Relaxed surfaces of Li3GaN2 (Ia-3)

Miller indices refer to the conventional cell with roughly a = 9.6 Å. A slab's termination, or an adsorbate's site, needn't be the most stable one. Unless it was free, the lattice is the bulk crystal's, which may come from another functional.

A (111) slab (32 Ga, 96 Li and 64 N atoms), relaxed in r2SCAN:
192
Lattice="13.543 0 0 6.7715 11.7286 0 0 0 24.0619" pbc="T T F"
Li 10.102 0.006 6.885
Li 1.725 2.977 6.885
Li 8.487 8.746 6.885
Li 10.292 5.841 7.145
Li 13.398 5.887 7.141
Li 16.882 5.993 7.145
Li 15.289 8.659 7.141
Li 11.943 8.911 7.141
Li 13.455 11.624 7.145
Li 8.413 2.777 7.177
Li 4.97 3.054 7.177
Li 6.931 5.897 7.177
Ga 0 0 7.41
Ga 11.972 2.969 7.557
Ga 18.529 8.884 7.557
Ga 10.128 11.604 7.557
N 1.69 0.815 7.725
N 11.992 1.056 7.725
N 6.633 9.857 7.725
N 8.434 0.794 7.772
N 6.771 3.91 7.83
N 3.242 4.027 7.772
N 8.638 6.907 7.772
N 13.546 3.921 7.891
N 10.165 9.765 7.891
N 16.917 9.771 7.891
N 4.902 0.873 7.995
N 10.336 3.809 7.995
N 15.077 6.764 8.033
N 5.076 7.047 7.995
N 11.863 7.018 8.033
N 13.69 9.675 8.033
Li 6.687 1.879 8.297
Li 8.572 4.851 8.297
Li 5.055 4.998 8.297
Li 10.052 1.742 8.495
Li 3.254 2.152 8.495
Ga 15.224 4.85 8.544
Li 7.008 7.834 8.495
Ga 10.131 7.848 8.544
Ga 15.274 10.759 8.544
Li 13.994 2.094 8.702
Li 11.887 5.122 8.738
Li 16.707 7.733 8.738
Ga 13.543 7.819 8.711
Li 8.359 10.291 8.702
Li 12.035 10.602 8.738
Li 18.276 11.072 8.702
Ga 6.771 3.91 9.748
Li 8.322 1.153 9.784
Li 3.609 3.945 9.784
Li 8.384 6.63 9.784
Li 1.823 0.737 9.892
Li 11.993 1.21 9.892
Li 6.498 9.781 9.892
Ga 5.004 1.041 10.012
Ga 10.14 3.813 10.012
Li 13.377 3.83 10.044
Ga 5.171 6.875 10.012
Li 17.081 9.67 10.044
Li 10.171 9.957 10.044
Li 15.286 6.727 10.189
Li 11.726 6.856 10.189
Li 13.618 9.875 10.189
N 6.6 2.047 10.54
N 8.47 4.692 10.54
N 15.211 4.719 10.546
N 5.244 4.989 10.54
N 10.024 7.924 10.546
N 15.394 10.814 10.546
N 3.384 1.941 10.63
N 10.17 1.96 10.63
N 6.76 7.827 10.63
N 13.719 1.872 10.739
N 13.543 7.819 10.691
N 8.304 10.641 10.739
N 18.606 10.945 10.739
N 11.69 4.811 10.786
N 17.075 7.718 10.786
N 11.865 10.928 10.786
Li 13.472 5.768 11.189
Li 15.355 8.783 11.189
Li 11.802 8.906 11.189
Ga 10.139 0.127 11.284
Li 6.938 0.163 11.314
Ga 1.811 2.884 11.284
Li 3.444 5.639 11.314
Li 9.933 5.926 11.314
Ga 8.364 8.718 11.284
Ga 0 0 11.417
Li 8.304 2.777 11.401
Li 5.025 3.149 11.401
Li 6.986 5.802 11.401
Li 11.926 2.808 11.499
Li 18.691 8.924 11.499
Li 10.012 11.725 11.499
Li 15.16 5.011 12.563
Li 10.303 7.823 12.563
Ga 13.543 7.819 12.644
Li 15.166 10.623 12.563
Li 3.61 1.893 12.748
Li 6.557 2.017 12.661
Li 10.099 2.18 12.748
Li 8.518 4.67 12.661
Li 5.239 5.042 12.661
Li 6.605 7.656 12.748
Ga 11.732 4.935 12.778
Ga 16.947 7.692 12.778
Ga 11.951 10.83 12.778
Li 13.614 2.051 12.873
Li 8.512 10.641 12.873
Li 18.503 10.764 12.873
N 10.011 0.101 13.276
N 1.853 3.008 13.276
N 13.367 5.947 13.322
N 8.45 8.62 13.276
N 15.252 8.603 13.322
N 12.01 8.907 13.322
N 0 0 13.371
N 10.159 5.878 13.432
N 16.916 5.859 13.432
N 13.554 11.72 13.432
N 8.299 2.83 13.522
N 5.073 3.127 13.522
N 11.874 3.1 13.515
N 6.943 5.772 13.522
N 18.464 8.734 13.515
N 10.291 11.623 13.515
Li 1.817 0.963 13.873
Li 11.8 1.092 13.873
Li 6.697 9.673 13.873
Li 13.708 3.989 14.017
Li 10.144 9.59 14.017
Li 16.777 9.877 14.017
Ga 8.372 0.944 14.05
Ga 3.403 4.006 14.05
Ga 8.539 6.778 14.05
Li 15.093 6.609 14.17
Li 11.72 7.082 14.17
Li 13.816 9.767 14.17
Li 5.159 1.189 14.278
Ga 6.771 3.91 14.314
Li 9.934 3.874 14.278
Li 5.221 6.666 14.278
Li 10.379 0.086 15.324
Li 1.656 2.697 15.324
Li 8.279 8.946 15.324
Ga 0 0 15.351
Li 13.092 5.725 15.36
Li 15.582 8.475 15.36
Li 11.955 9.257 15.36
Ga 11.862 2.969 15.518
Ga 18.583 8.788 15.518
Ga 10.183 11.7 15.518
Li 10.289 5.667 15.567
Li 17.034 6.077 15.567
Li 13.306 11.713 15.567
Li 8.488 2.821 15.765
Li 4.97 2.968 15.765
Li 6.856 5.94 15.765
N 1.68 0.801 16.029
N 12.009 1.055 16.029
N 6.625 9.873 16.029
N 8.467 0.772 16.067
N 3.207 4.01 16.067
N 8.641 6.946 16.067
N 6.771 3.91 16.232
N 13.54 3.898 16.171
N 10.149 9.782 16.171
N 16.94 9.777 16.171
N 4.905 0.912 16.289
N 10.301 3.792 16.289
N 15.094 6.763 16.337
N 5.109 7.025 16.289
N 11.853 7.004 16.337
N 13.682 9.69 16.337
Ga 15.114 4.85 16.505
Ga 10.186 7.943 16.505
Ga 15.329 10.664 16.505
Ga 13.543 7.819 16.652
Li 10.204 1.826 16.917
Li 6.612 1.922 16.885
Li 13.688 1.932 16.921
Li 3.251 1.978 16.917
Li 8.573 4.765 16.885
Li 5.13 5.042 16.885
Li 6.859 7.924 16.917
Li 8.372 10.637 16.921
Li 18.569 10.889 16.921
Li 11.818 4.842 17.177
Li 16.984 7.813 17.177
Li 11.827 10.802 17.177
